Relaxed crystal structures

Gd2Si4CN6 (P21/c), relaxed in r2SCAN:
{"group": "P2_1/c", "cell": {"a": 5.953, "b": 9.961, "c": 11.951, "beta": 119.62}, "sites": [["Gd", "4e", 0.1612, 0.0882, 0.4212], ["Gd", "4e", 0.1665, 0.0615, 0.9032], ["Si", "4e", 0.1749, 0.2298, 0.6604], ["Si", "4e", 0.3038, 0.7096, 0.8243], ["Si", "4e", 0.3367, 0.7091, 0.5785], ["Si", "4e", 0.4908, 0.5196, 0.2471], ["C", "4e", 0.4767, 0.7076, 0.2441], ["N", "4e", 0.0019, 0.2064, 0.0043], ["N", "4e", 0.0134, 0.2355, 0.2449], ["N", "4e", 0.1971, 0.0565, 0.6395], ["N", "4e", 0.2742, 0.5387, 0.7862], ["N", "4e", 0.439, 0.542, 0.6036], ["N", "4e", 0.4649, 0.7257, 0.989]]}

Gd2(CN2)NI (Cmmm), relaxed in r2SCAN:
{"group": "Cmmm", "cell": {"a": 9.448, "b": 13.491, "c": 3.846}, "sites": [["Gd", "4g", 0.2258, 0, 0], ["Gd", "4j", 0, 0.3691, 0.5], ["C", "4e", 0.25, 0.25, 0], ["N", "4h", 0.3491, 0, 0.5], ["N", "8p", 0.1723, 0.3232, 0], ["I", "4j", 0, 0.1305, 0.5]]}

Gd2O2(CO3) (Cmcm), relaxed in r2SCAN:
{"group": "Cmcm", "cell": {"a": 3.826, "b": 6.915, "c": 15.305}, "sites": [["Gd", "8f", 0, 0.1651, 0.0939], ["C", "4c", 0, 0.428, 0.25], ["O", "4c", 0, 0.2444, 0.25], ["O", "8f", 0, 0.1638, 0.5574], ["O", "8f", 0, 0.4843, 0.6757]]}

Gd2CF2 (P-3m1), relaxed in r2SCAN:
{"group": "P-3m1", "cell": {"a": 3.723, "c": 6.435}, "sites": [["Gd", "2d", "1/3", "2/3", 0.2146], ["C", "1a", 0, 0, 0], ["F", "2d", "1/3", "2/3", 0.6128]]}

Gd4C2I5 (Immm), relaxed in r2SCAN:
{"group": "Immm", "cell": {"a": 3.976, "b": 8.564, "c": 20.219}, "sites": [["Gd", "4g", 0, 0.3131, 0], ["Gd", "4i", 0, 0, 0.3572], ["C", "4i", 0, 0, 0.4652], ["I", "2b", 0, 0.5, 0.5], ["I", "8l", 0, 0.2284, 0.1575]]}

Gd4CCl5 (C2/m), relaxed in r2SCAN:
{"group": "C2/m", "cell": {"a": 17.091, "b": 3.744, "c": 7.847, "beta": 104.55}, "sites": [["Gd", "4i", 0.1467, 0, 0.0854], ["Gd", "4i", 0.4991, 0, 0.2137], ["C", "2a", 0, 0, 0], ["Cl", "2c", 0, 0, 0.5], ["Cl", "4i", 0.3286, 0, 0.1635], ["Cl", "4i", 0.3347, 0, 0.6508]]}

Gd4C2Cl5 (Immm), relaxed in r2SCAN:
{"group": "Immm", "cell": {"a": 3.742, "b": 7.611, "c": 16.981}, "sites": [["Gd", "4g", 0, 0.291, 0], ["Gd", "4i", 0, 0, 0.3293], ["C", "4i", 0, 0, 0.458], ["Cl", "2b", 0, 0.5, 0.5], ["Cl", "8l", 0, 0.2256, 0.1666]]}

Gd2O2(CN2) (P-3m1), relaxed in r2SCAN:
{"group": "P-3m1", "cell": {"a": 3.778, "c": 8.227}, "sites": [["Gd", "2d", "1/3", "2/3", 0.3211], ["C", "1a", 0, 0, 0], ["O", "2d", "1/3", "2/3", 0.6028], ["N", "2c", 0, 0, 0.1492]]}

KGd(CO3)F2 (Fddd), relaxed in r2SCAN:
{"group": "Fddd", "origin": 2, "cell": {"a": 6.992, "b": 11.133, "c": 21.879}, "sites": [["K", "16g", 0.125, 0.125, 0.0428], ["Gd", "16f", 0.125, 0.4423, 0.125], ["C", "16g", 0.125, 0.125, 0.503], ["O", "16g", 0.125, 0.125, 0.5625], ["O", "32h", 0.035, 0.3755, 0.0255], ["F", "32h", 0.0605, 0.0197, 0.8909]]}

KGd(CO3)2 (P3m1), relaxed in r2SCAN:
{"group": "P3m1", "cell": {"a": 4.97, "c": 6.111}, "sites": [["Gd", "1a", 0, 0, 0], ["K", "1c", "2/3", "1/3", 0.5207], ["C", "1b", "1/3", "2/3", 0.1586], ["O", "3d", 0.4823, 0.5177, 0.1532], ["C", "1b", "1/3", "2/3", 0.7262], ["O", "3d", 0.1844, 0.8156, 0.7242]]}
